Relaxed structures: P2/c InTaO4(010) on Cmce KO(111)

3 cells of InTaO4(010) on 2 of KO(111), with [100] along [1-10]; the film is strained by +3.6% and −0.8% in the plane and −1.0% along its normal. The learned potential PET-MAD placed the film on the substrate, for up to three pairs of terminations. DFT then relaxed up to 6 Å on each side of the interface, with the rest of the substrate held and the rest of the film rigid, and the same atoms of each slab alone.

The interface (24 In, 40 K, 136 O and 24 Ta atoms), relaxed in r2SCAN+rVV10:
224
Lattice="4.8002 0 0 -0.3499 16.0341 0 0 0 56" pbc="T T F"
K 3.811 3.9 7.133
K 3.636 11.917 7.133
K 2.187 7.412 7.646
K 2.012 15.429 7.646
O 1.415 4.815 7.689
O 1.24 12.832 7.689
O 3.83 1.532 8.278
O 3.655 9.549 8.278
O 4.706 0.316 8.422
O 4.531 8.333 8.422
K 1.42 2.437 8.945
O 2.272 5.035 8.916
K 1.245 10.454 8.945
O 2.096 13.052 8.916
K -0.103 5.983 9.638
K -0.278 14 9.638
K 3.908 1.014 10.862
K 3.733 9.031 10.862
O 1.521 1.936 11.559
K 2.344 4.49 11.553
O 1.346 9.953 11.559
K 2.169 12.507 11.553
O 3.834 6.648 12.082
O 3.659 14.665 12.082
O -0.083 5.428 12.234
O -0.258 13.444 12.234
O 2.404 2.13 12.764
K 1.424 7.585 12.77
O 2.229 10.146 12.764
K 1.249 15.602 12.77
K 0.014 3.055 13.468
K -0.161 11.072 13.468
K 3.911 6.15 14.692
K 3.736 14.167 14.692
K 2.502 1.62 15.389
O 1.521 7.075 15.395
K 2.327 9.637 15.389
O 1.346 15.092 15.395
O 4.009 3.777 15.925
O 3.834 11.794 15.925
O 0.092 2.557 16.077
O -0.083 10.574 16.077
K 1.599 4.715 16.613
O 2.404 7.276 16.608
K 1.424 12.732 16.613
O 2.229 15.293 16.608
K 0.189 0.185 17.311
K 0.014 8.202 17.311
K 4.086 3.279 18.535
K 3.911 11.296 18.535
O 1.696 4.205 19.238
K 2.502 6.767 19.233
O 1.521 12.222 19.238
K 2.327 14.784 19.233
O 4.184 0.907 19.769
O 4.009 8.924 19.769
O 0.099 7.728 19.93
O -0.089 15.731 19.884
K 1.575 9.822 20.398
K 1.75 1.855 20.464
O 2.558 4.402 20.46
O 2.381 12.378 20.458
K -0.005 13.393 20.999
K 0.184 5.397 21.242
K 4.191 0.288 22.351
K 2.565 11.834 23.049
O 1.784 1.188 23.058
K 2.687 3.839 23.132
O 0.206 12.789 23.4
K 4.245 8.49 23.598
O 4.005 13.888 23.56
O 4.326 6.01 23.764
O 0.279 4.73 23.891
O 2.669 1.374 24.241
K 1.537 14.841 24.347
O 1.849 9.328 24.456
K 0.282 2.236 24.995
K 1.789 6.572 25.11
O 2.701 10.063 25.423
K 0.332 11.348 25.389
O 1.157 8.108 27.308
O 1.174 13.624 27.322
O 3.989 0.943 27.375
O 1.386 2.916 27.397
O 3.669 6.234 27.365
O 3.665 11.768 27.434
In 2.454 9.88 27.541
In 2.399 15.291 27.86
In 2.563 4.559 27.998
Ta 0.016 7.26 28.484
Ta 0.064 12.633 28.526
Ta 0.281 1.907 28.554
O 1.112 10.928 28.829
O 3.774 8.916 28.873
O 1.404 0.329 29.002
O 3.964 3.495 29.02
O 1.113 5.628 28.959
O 3.797 14.284 28.981
O 1.063 8.242 30.11
O 4.086 0.904 30.171
O 1.291 2.991 30.164
O 3.838 6.203 30.151
O 3.887 11.645 30.16
O 1.095 13.663 30.151
Ta 0.084 9.944 30.46
Ta 0.182 4.614 30.566
Ta -0.01 15.281 30.559
In 2.666 1.931 31.405
In 2.511 7.301 31.391
In 2.444 12.606 31.404
O 1.57 0.071 31.731
O 3.763 3.788 31.742
O 1.408 5.428 31.731
O 3.643 9.162 31.662
O 1.325 10.723 31.655
O 3.564 14.479 31.734
O 3.827 1.131 33.096
O 1.493 2.736 33.098
O 3.711 6.476 33.096
O 1.376 8.08 33.098
O 3.594 11.82 33.096
O 1.259 13.425 33.098
In 2.602 4.606 33.392
In 2.485 9.95 33.392
In 2.369 15.295 33.392
Ta 0.259 1.934 34.291
Ta 0.142 7.278 34.291
Ta 0.026 12.623 34.291
O 1.32 0.268 34.651
O 4 3.6 34.653
O 1.203 5.613 34.651
O 3.883 8.945 34.653
O 1.087 10.958 34.651
O 3.767 14.29 34.653
O 4.055 0.925 35.867
O 1.261 2.941 35.868
O 3.939 6.27 35.867
O 1.145 8.286 35.868
O 3.822 11.615 35.867
O 1.028 13.631 35.868
Ta 0.2 4.607 36.23
Ta 0.084 9.952 36.23
Ta -0.033 15.296 36.23
In 2.659 1.934 37.13
In 2.542 7.279 37.13
In 2.425 12.623 37.13
O 1.55 0.065 37.425
O 3.77 3.802 37.425
O 1.434 5.409 37.425
O 3.653 9.146 37.425
O 1.317 10.754 37.425
O 3.537 14.491 37.425
O 3.827 1.131 38.82
O 1.493 2.736 38.822
O 3.711 6.476 38.82
O 1.376 8.08 38.822
O 3.594 11.82 38.82
O 1.259 13.425 38.822
In 2.602 4.606 39.116
In 2.485 9.95 39.116
In 2.369 15.295 39.116
Ta 0.259 1.934 40.015
Ta 0.142 7.278 40.015
Ta 0.026 12.623 40.015
O 1.32 0.268 40.376
O 4 3.6 40.377
O 1.203 5.613 40.376
O 3.883 8.945 40.377
O 1.087 10.958 40.376
O 3.767 14.29 40.377
O 4.055 0.925 41.592
O 1.261 2.941 41.593
O 3.939 6.27 41.592
O 1.145 8.286 41.593
O 3.822 11.615 41.592
O 1.028 13.631 41.593
Ta 0.2 4.607 41.954
Ta 0.084 9.952 41.954
Ta -0.033 15.296 41.954
In 2.659 1.934 42.854
In 2.542 7.279 42.854
In 2.425 12.623 42.854
O 3.77 3.802 43.149
O 3.653 9.146 43.149
O 3.537 14.491 43.149
O 1.55 0.065 43.15
O 1.434 5.409 43.15
O 1.317 10.754 43.15
O 3.829 1.128 44.524
O 1.493 2.739 44.527
O 3.712 6.472 44.524
O 1.377 8.084 44.527
O 3.595 11.817 44.524
O 1.26 13.428 44.527
In 2.602 4.606 44.853
In 2.486 9.951 44.853
In 2.369 15.296 44.853
Ta 0.26 1.932 45.696
Ta 0.144 7.277 45.696
Ta 0.027 12.621 45.696
O 1.325 0.292 46.091
O 3.997 3.581 46.093
O 1.209 5.637 46.091
O 3.88 8.926 46.093
O 1.092 10.981 46.091
O 3.764 14.27 46.093
O 4.038 0.872 47.277
O 1.278 2.995 47.28
O 3.921 6.217 47.277
O 1.162 8.339 47.28
O 3.804 11.561 47.277
O 1.045 13.684 47.28
Ta 0.195 4.603 47.754
Ta 0.078 9.948 47.754
Ta -0.039 15.292 47.754
In 2.657 1.929 48.346
In 2.54 7.274 48.346
In 2.423 12.618 48.346
O 1.453 0.274 48.852
O 3.855 3.588 48.853
O 1.337 5.619 48.852
O 3.739 8.933 48.853
O 1.22 10.963 48.852
O 3.622 14.278 48.853

The strained slab of P2/c InTaO4(010) alone (24 In, 96 O and 24 Ta atoms), relaxed in r2SCAN+rVV10:
144
Lattice="4.8002 0 0 -0.3499 16.0341 0 0 0 34.56" pbc="T T F"
O 3.919 0.936 6.542
O 1.396 2.958 6.543
O 3.802 6.28 6.542
O 1.28 8.302 6.543
O 3.686 11.625 6.542
O 1.163 13.647 6.543
In 2.6 4.619 7.037
In 2.483 9.963 7.037
In 2.366 15.308 7.037
Ta 0.257 1.946 7.643
Ta 0.141 7.291 7.643
Ta 0.024 12.636 7.644
O 1.342 0.336 8.125
O 3.975 3.559 8.125
O 1.226 5.681 8.125
O 3.858 8.903 8.125
O 1.109 11.025 8.125
O 3.742 14.248 8.125
O 4.053 0.922 9.304
O 1.265 2.974 9.304
O 3.936 6.267 9.304
O 1.148 8.319 9.304
O 3.82 11.612 9.304
O 1.032 13.663 9.304
Ta 0.201 4.62 9.699
Ta 0.084 9.964 9.699
Ta -0.033 15.309 9.699
In 2.659 1.948 10.552
In 2.542 7.293 10.552
In 2.425 12.637 10.552
O 1.549 0.08 10.875
O 3.769 3.816 10.875
O 1.432 5.424 10.875
O 3.653 9.161 10.875
O 1.316 10.769 10.875
O 3.536 14.505 10.875
O 3.826 1.145 12.253
O 1.492 2.75 12.255
O 3.71 6.49 12.253
O 1.375 8.095 12.255
O 3.593 11.835 12.253
O 1.258 13.44 12.255
In 2.601 4.62 12.549
In 2.484 9.965 12.549
In 2.368 15.309 12.549
Ta 0.258 1.948 13.448
Ta 0.142 7.293 13.448
Ta 0.025 12.638 13.448
O 1.319 0.283 13.809
O 3.999 3.615 13.811
O 1.202 5.628 13.809
O 3.882 8.96 13.811
O 1.086 10.972 13.809
O 3.766 14.304 13.811
O 4.054 0.94 15.025
O 1.26 2.956 15.026
O 3.938 6.285 15.025
O 1.144 8.301 15.026
O 3.821 11.629 15.025
O 1.027 13.645 15.026
Ta 0.199 4.622 15.387
Ta 0.083 9.966 15.387
Ta -0.034 15.311 15.387
In 2.658 1.948 16.287
In 2.541 7.293 16.287
In 2.425 12.638 16.287
O 1.549 0.079 16.583
O 3.769 3.816 16.582
O 1.433 5.424 16.583
O 3.652 9.161 16.582
O 1.316 10.769 16.583
O 3.536 14.506 16.582
O 3.826 1.145 17.978
O 1.492 2.75 17.98
O 3.71 6.49 17.978
O 1.375 8.095 17.98
O 3.593 11.835 17.978
O 1.258 13.44 17.98
In 2.601 4.62 18.274
In 2.484 9.965 18.274
In 2.368 15.309 18.274
Ta 0.258 1.948 19.173
Ta 0.142 7.293 19.173
Ta 0.025 12.638 19.173
O 1.319 0.283 19.533
O 3.999 3.615 19.535
O 1.202 5.628 19.533
O 3.882 8.96 19.535
O 1.086 10.972 19.533
O 3.766 14.304 19.535
O 4.054 0.94 20.75
O 3.938 6.285 20.75
O 3.821 11.629 20.75
O 1.26 2.956 20.751
O 1.144 8.301 20.751
O 1.027 13.645 20.751
Ta 0.199 4.622 21.112
Ta 0.083 9.966 21.112
Ta -0.034 15.311 21.112
In 2.658 1.948 22.012
In 2.541 7.293 22.012
In 2.425 12.638 22.012
O 1.549 0.079 22.308
O 3.769 3.816 22.307
O 1.433 5.424 22.308
O 3.652 9.161 22.307
O 1.316 10.769 22.308
O 3.536 14.506 22.307
O 3.828 1.142 23.681
O 1.492 2.753 23.685
O 3.711 6.487 23.681
O 1.376 8.098 23.685
O 3.594 11.832 23.681
O 1.259 13.443 23.685
In 2.601 4.621 24.011
In 2.485 9.966 24.011
In 2.368 15.31 24.011
Ta 0.259 1.947 24.853
Ta 0.143 7.291 24.853
Ta 0.026 12.636 24.853
O 1.325 0.306 25.249
O 1.208 5.651 25.249
O 1.091 10.996 25.249
O 3.996 3.596 25.25
O 3.879 8.94 25.25
O 3.763 14.285 25.25
O 4.037 0.887 26.435
O 1.277 3.009 26.437
O 3.92 6.231 26.435
O 1.161 8.354 26.437
O 3.803 11.576 26.435
O 1.044 13.699 26.437
Ta 0.194 4.618 26.912
Ta 0.077 9.962 26.912
Ta -0.039 15.307 26.912
In 2.656 1.944 27.503
In 2.539 7.288 27.503
In 2.423 12.633 27.503
O 1.452 0.288 28.01
O 3.854 3.603 28.011
O 1.336 5.633 28.01
O 3.738 8.948 28.011
O 1.219 10.978 28.01
O 3.621 14.292 28.011
